Relaxed crystal structures

Fe2GeSi (P4/mmm), relaxed in PBEsol:
{"group": "P4/mmm", "cell": {"a": 2.79, "c": 5.613}, "sites": [["Fe", "2g", 0, 0, 0.2592], ["Ge", "1c", 0.5, 0.5, 0], ["Si", "1d", 0.5, 0.5, 0.5]]}

Fe32Ge16Si16N (Immm), no spin, relaxed in r2SCAN:
{"group": "Immm", "cell": {"a": 11.217, "b": 11.259, "c": 11.206}, "sites": [["N", "2a", 0, 0, 0], ["Si", "4e", 0.1538, 0, 0], ["Si", "4e", 0.3805, 0, 0], ["Si", "4f", 0.1254, 0.5, 0], ["Si", "4f", 0.376, 0.5, 0], ["Si", "8n", 0.1291, 0.2568, 0], ["Si", "8n", 0.3763, 0.2516, 0], ["Ge", "8m", 0.1236, 0, 0.2477], ["Ge", "8m", 0.375, 0, 0.2504], ["Ge", "16o", 0.124, 0.2505, 0.2492], ["Fe", "8l", 0, 0.1402, 0.1176], ["Fe", "8l", 0, 0.3789, 0.1209], ["Fe", "8l", 0, 0.1244, 0.3793], ["Fe", "8l", 0, 0.3746, 0.3797], ["Fe", "16o", 0.2519, 0.1267, 0.1211], ["Fe", "16o", 0.2516, 0.3759, 0.121]]}
